Relaxed crystal structures

KLaW2O8 (I-4), relaxed in r2SCAN:
{"group": "I-4", "cell": {"a": 5.464, "c": 11.925}, "sites": [["K", "2b", 0, 0, 0.5], ["La", "2d", 0, 0.5, 0.75], ["W", "2a", 0, 0, 0], ["W", "2c", 0, 0.5, 0.25], ["O", "8g", 0.2348, 0.1274, 0.0865], ["O", "8g", 0.845, 0.7307, 0.3285]]}

CsLiWO4 (I-4), relaxed in r2SCAN:
{"group": "I-4", "cell": {"a": 6.004, "c": 8.531}, "sites": [["Cs", "2d", 0, 0.5, 0.75], ["Li", "2c", 0, 0.5, 0.25], ["W", "2a", 0, 0, 0], ["O", "8g", 0.0563, 0.236, 0.1196]]}

NaLiWO4 (I212121), relaxed in r2SCAN:
{"group": "I2_12_12_1", "cell": {"a": 7.203, "b": 6.302, "c": 8.052}, "sites": [["Li", "4a", 0.1237, 0, 0.25], ["Na", "4b", 0.25, 0.7125, 0], ["W", "4c", 0, 0.25, 0.913], ["O", "8d", 0.3, 0.2429, 0.2157], ["O", "8d", 0.5045, 0.4882, 0.9656]]}
